Relaxed point defects in BaMgO2 (P3121)

Each is one defect in a periodic cell, named by the atoms that it adds and removes. Nearby atoms may have rearranged, and its site needn't be the most stable one. Unless it was free, the lattice is the bulk crystal's, which may come from another functional.

One interstitial Fe atom (Ba18FeMg18O36, charge -1, atomic moments summing to 1.5 μB), loosely relaxed in r2SCAN:
73
Lattice="8.852 5.1107 0 0 10.2214 0 0 0 13.5059" pbc="T T T"
Ba 1.906 3.306 -0.001
O 6.925 5.695 0.159
O 0.714 5.88 0.194
O 3.735 10.924 0.33
Mg 7.733 7.271 1.05
Mg 1.64 7.318 1.151
Mg 4.584 12.392 1.218
O 3.429 7.315 1.92
O 0.435 2.53 2.17
Ba 5.099 5.146 2.211
O 6.288 12.307 2.151
Ba 8.025 10.142 2.316
Ba 1.884 10.295 2.298
O 6.36 7.947 2.404
O 3.446 3.017 2.569
O 0.493 7.804 2.641
Mg 4.637 8.054 3.319
Mg 7.598 13.111 3.421
Mg 1.753 3.04 3.471
O 6.787 4.451 4.235
O 3.77 9.514 4.261
O 0.876 4.497 4.374
Ba 7.834 6.93 4.463
Ba 4.888 11.964 4.501
Ba 2.003 6.881 4.558
O 4.685 6.641 4.713
O 1.683 1.534 4.78
O 7.529 11.738 4.856
Mg 5.503 5.121 5.582
Mg 2.525 10.229 5.635
Mg 8.429 10.266 5.699
O 4.623 3.623 6.42
O 1.686 8.726 6.518
O 7.558 8.726 6.489
Ba 7.864 13.617 6.75
Ba 1.953 3.381 6.752
Ba 4.878 8.453 6.756
O 6.718 5.821 6.988
O 3.778 10.909 7.014
O 0.822 5.815 7.085
Mg 4.674 12.434 7.805
Mg 1.682 7.325 7.924
Mg 7.595 7.302 7.871
O 6.401 12.393 8.642
O 0.486 2.232 8.726
O 3.406 7.377 8.796
Ba 4.958 5.181 8.948
Ba 7.912 10.214 9.009
Ba 2.083 10.254 9.038
O 3.456 3.01 9.13
O 6.353 8.02 9.244
O 0.458 8.105 9.268
Mg 1.755 3.043 10.035
Mg 7.552 13.134 10.081
Mg 4.657 8.045 10.188
O 6.495 4.313 10.874
O 0.892 4.495 10.944
O 3.703 9.486 11.096
Ba 7.97 6.774 11.214
Ba 4.768 12.026 11.191
O 1.974 1.645 11.335
Ba 1.899 6.994 11.298
O 7.509 11.596 11.351
O 4.618 6.632 11.589
Mg 8.433 10.167 12.291
Mg 5.51 5.085 12.359
Mg 2.44 10.338 12.452
O 7.59 8.691 13.174
O 4.718 3.57 13.319
O 1.494 8.846 13.349
Ba 4.937 8.553 13.503
Ba 7.516 13.052 13.496
Fe 8.833 15.26 13.495

One interstitial Fe atom (Ba18FeMg18O36, charge +1, atomic moments summing to 3 μB), loosely relaxed in r2SCAN:
73
Lattice="8.852 5.1107 0 0 10.2214 0 0 0 13.5059" pbc="T T T"
O 6.571 5.868 0.218
O 3.974 10.773 0.226
O 0.648 5.901 0.324
Mg 7.454 7.351 1.074
Mg 4.685 12.356 1.073
Mg 1.643 7.3 1.188
O 0.487 2.044 1.711
O 3.392 7.199 2.048
O 6.367 12.524 2.029
Ba 7.758 10.253 2.242
Ba 5.12 5.05 2.321
Ba 2.239 10.106 2.306
O 3.385 2.943 2.367
O 6.39 7.933 2.581
O 0.492 8.098 2.566
Mg 1.653 2.87 3.235
Mg 4.649 7.962 3.418
Mg 7.617 13.162 3.422
O 0.706 4.31 4.117
O 6.687 4.375 4.337
O 3.869 9.519 4.263
Ba 1.919 6.776 4.481
Ba 7.825 6.813 4.539
Ba 4.849 12.042 4.517
O 1.679 1.45 4.619
O 7.524 11.673 4.742
O 4.597 6.567 4.799
Mg 8.394 10.149 5.568
Mg 2.513 10.177 5.565
Mg 5.429 5.083 5.703
O 1.635 8.684 6.423
O 7.615 8.636 6.496
O 4.531 3.585 6.554
Ba 1.875 3.259 6.74
Ba 4.884 8.465 6.739
Ba 7.798 13.519 6.742
O 0.835 5.724 6.926
O 3.667 10.915 6.988
O 6.698 5.762 7.06
Mg 1.686 7.246 7.781
Mg 7.555 7.267 7.918
Mg 4.591 12.346 7.914
O 3.39 7.266 8.679
O 6.345 12.355 8.742
O 0.415 2.176 8.866
Ba 1.986 10.179 8.948
Ba 4.907 5.047 8.998
Ba 8.003 10.223 8.967
O 0.441 7.98 9.146
O 6.307 8.111 9.221
O 3.375 2.766 9.365
Mg 4.567 8.008 10.064
Mg 7.587 13.179 10.063
Mg 1.656 2.868 10.248
O 6.768 4.479 10.92
O 3.675 9.5 10.908
O 0.855 4.406 11.116
Ba 1.81 6.966 11.157
Ba 7.63 6.996 11.179
Ba 4.997 11.85 11.241
O 4.532 6.535 11.432
O 7.661 11.779 11.458
O 1.524 1.454 11.78
Mg 5.495 5.073 12.294
Mg 2.636 10.138 12.411
Mg 8.358 10.237 12.411
O 4.786 3.508 13.157
O 1.789 8.632 13.265
O 7.345 8.829 13.259
Fe 0.869 1.513 13.499
Ba 2.323 4.021 13.493
Ba 4.777 8.269 13.496
Ba 7.857 13.618 13.497

One interstitial Fe atom (Ba18FeMg18O36, charge +3, atomic moments summing to 4.7 μB), relaxed in r2SCAN:
73
Lattice="8.852 5.1107 0 0 10.2214 0 0 0 13.5059" pbc="T T T"
O 7.351 5.75 0.055
O 0.771 6.007 0.174
O 3.876 10.929 0.204
Mg 7.599 7.427 1.102
Mg 4.632 12.425 1.15
Mg 1.623 7.417 1.167
O 0.63 1.885 1.509
O 3.418 7.46 1.901
O 6.318 12.423 2.083
Ba 5.049 5.098 2.332
Ba 7.848 10.293 2.286
O 3.384 3 2.448
Ba 2.282 10.121 2.427
O 6.412 7.896 2.5
O 0.462 8.033 2.576
Mg 1.674 2.847 3.289
Mg 4.675 8 3.383
Mg 7.588 13.164 3.431
O 0.668 4.273 4.087
O 6.631 4.366 4.307
O 3.909 9.509 4.318
Ba 1.907 6.772 4.513
O 1.655 1.403 4.625
Ba 7.806 6.782 4.582
Ba 4.895 12.027 4.578
O 4.572 6.538 4.694
O 7.554 11.684 4.754
Mg 8.394 10.141 5.566
Mg 2.527 10.167 5.611
Mg 5.385 5.078 5.676
O 7.599 8.639 6.473
O 1.676 8.653 6.459
O 4.51 3.598 6.58
Ba 1.868 3.239 6.742
Ba 4.868 8.435 6.741
Ba 7.819 13.546 6.742
O 0.858 5.706 6.903
O 6.654 5.778 7.025
O 3.679 10.902 7.01
Mg 1.702 7.203 7.808
Mg 7.538 7.274 7.872
Mg 4.582 12.342 7.917
O 6.338 12.386 8.729
O 3.373 7.23 8.79
O 0.384 2.138 8.857
Ba 1.967 10.154 8.901
Ba 7.964 10.255 8.905
Ba 4.906 5.039 8.971
O 0.463 7.928 9.177
O 6.278 8.142 9.165
O 3.364 2.716 9.396
Mg 4.589 8.05 10.1
Mg 7.603 13.154 10.054
Mg 1.626 2.874 10.194
O 6.723 4.417 10.909
O 0.905 4.431 11.038
O 3.63 9.502 10.984
Ba 7.62 7.038 11.057
Ba 1.887 6.923 11.153
Ba 4.986 11.946 11.199
O 7.596 11.683 11.4
O 4.749 6.692 11.583
O 1.316 1.489 11.972
Mg 5.609 5.116 12.318
Mg 8.441 10.224 12.334
Mg 2.631 10.296 12.381
O 4.813 3.674 13.31
O 7.525 8.821 13.279
O 1.302 9.242 13.427
Fe 0.411 0.713 13.494
Ba 2.132 3.697 13.494
Ba 4.928 8.538 13.494
Ba 7.65 13.253 13.494
